Relaxed surfaces of Ac2GaN3 (P21/c)

Miller indices refer to the conventional cell with roughly a = 6.1 Å, b = 11.9 Å, c = 6.1 Å, beta = 113.5°. A slab's termination, or an adsorbate's site, needn't be the most stable one. Unless it was free, the lattice is the bulk crystal's, which may come from another functional.

A (10-2) slab (32 Ac, 16 Ga and 48 N atoms), relaxed in r2SCAN+rVV10 with the first 44 atoms held:
96
Lattice="11.2817 0 0 0 12.2703 0 0 0 27.5145" pbc="T T F"
N 6.013 1.671 12.002
N 0.372 4.464 12.002
N 6.813 6.503 12.094
Ac 4.662 7.985 12.118
Ac 10.303 10.421 12.118
N 1.172 11.903 12.094
Ac 3.49 0.928 12.174
Ga 7.954 2.022 12.17
Ga 2.314 4.114 12.17
Ac 9.131 5.207 12.174
N 9.052 0.368 12.439
Ac 11.203 1.849 12.415
Ac 5.562 4.286 12.415
N 3.411 5.767 12.439
Ac 1.093 7.063 12.359
Ga 7.911 8.157 12.363
Ga 2.27 10.249 12.363
Ac 6.734 11.342 12.359
N 9.852 7.806 12.532
N 4.211 10.599 12.532
N 2.841 2.959 13.652
N 8.482 3.177 13.652
N 7.118 9.094 13.863
N 1.478 9.312 13.863
N 0.108 1.671 14.983
N 5.749 4.464 14.983
N 0.908 6.503 15.076
Ac 10.038 7.985 15.099
Ac 4.397 10.421 15.099
N 6.548 11.903 15.076
Ac 8.867 0.928 15.156
Ga 2.049 2.022 15.151
Ga 7.69 4.114 15.151
Ac 3.226 5.207 15.156
Ac 6.47 7.063 15.34
Ga 2.005 8.157 15.344
Ga 7.646 10.249 15.344
Ac 0.829 11.342 15.34
N 3.147 0.368 15.42
Ac 5.298 1.849 15.397
Ac 10.939 4.286 15.397
N 8.788 5.767 15.42
N 3.947 7.806 15.513
N 9.588 10.599 15.513
N 1.572 9.222 8.027
N 7.212 9.184 8.027
Ac 10.84 8.202 8.626
Ac 5.199 10.203 8.626
Ac 9.38 0.74 9.296
N 0.48 1.714 9.327
N 6.121 4.422 9.327
Ac 3.739 5.395 9.296
N 1.437 6.451 9.432
Ac 7.06 7.155 9.363
Ga 2.47 8.189 9.383
Ga 8.111 10.216 9.383
Ac 1.419 11.251 9.363
N 7.078 11.954 9.432
N 3.567 0.493 9.479
Ac 5.743 1.771 9.483
Ga 2.326 1.926 9.471
Ga 7.967 4.209 9.471
Ac 0.102 4.364 9.483
N 9.208 5.642 9.479
N 4.426 7.845 9.568
N 10.067 10.56 9.568
N 8.747 2.849 10.551
N 3.106 3.287 10.551
N 1.71 9.118 10.929
N 7.35 9.287 10.929
N 8.25 2.983 16.585
N 2.609 3.152 16.585
N 1.213 8.984 16.964
N 6.854 9.422 16.964
N 5.534 1.71 17.947
N 11.175 4.425 17.947
N 6.393 6.628 18.035
Ac 4.217 7.906 18.031
Ga 7.633 8.061 18.044
Ga 1.993 10.344 18.044
Ac 9.858 10.5 18.031
N 0.752 11.777 18.035
N 8.523 0.316 18.083
Ga 7.49 2.054 18.132
Ga 1.849 4.081 18.132
N 2.882 5.819 18.083
Ac 2.9 1.02 18.151
Ac 8.541 5.115 18.151
Ac 0.58 6.875 18.219
N 9.48 7.849 18.188
N 3.839 10.557 18.188
Ac 6.221 11.53 18.219
Ac 10.401 2.067 18.889
Ac 4.76 4.068 18.889
N 2.747 3.049 19.488
N 8.388 3.087 19.488

A (010) slab (8 Ac, 4 Ga and 12 N atoms), relaxed in r2SCAN+rVV10:
24
Lattice="5.9861 0 0 2.4948 5.6188 0 0 0 27.8521" pbc="T T F"
N 4.813 2.808 8.3
Ac 5.766 4.931 8.9
Ga 3.137 2.968 9.018
N 2.275 4.627 9.294
Ac 6.028 1.475 9.924
N 2.635 1.585 10.324
N 5.747 3.945 11.275
Ac 2.397 3.968 11.876
N 5.567 0.817 12.504
Ac 2.992 0.455 12.619
Ga 5.532 2.764 12.851
N 3.978 3.353 13.825
N 6.971 3.353 14.027
Ga 2.539 2.764 15.001
Ac 5.985 0.455 15.233
N 2.574 0.817 15.348
Ac 5.39 3.968 15.976
N 2.754 3.945 16.577
N 5.628 1.585 17.528
Ac 3.035 1.475 17.928
N 5.268 4.627 18.558
Ga 6.131 2.968 18.834
Ac 2.773 4.931 18.952
N 1.82 2.808 19.553
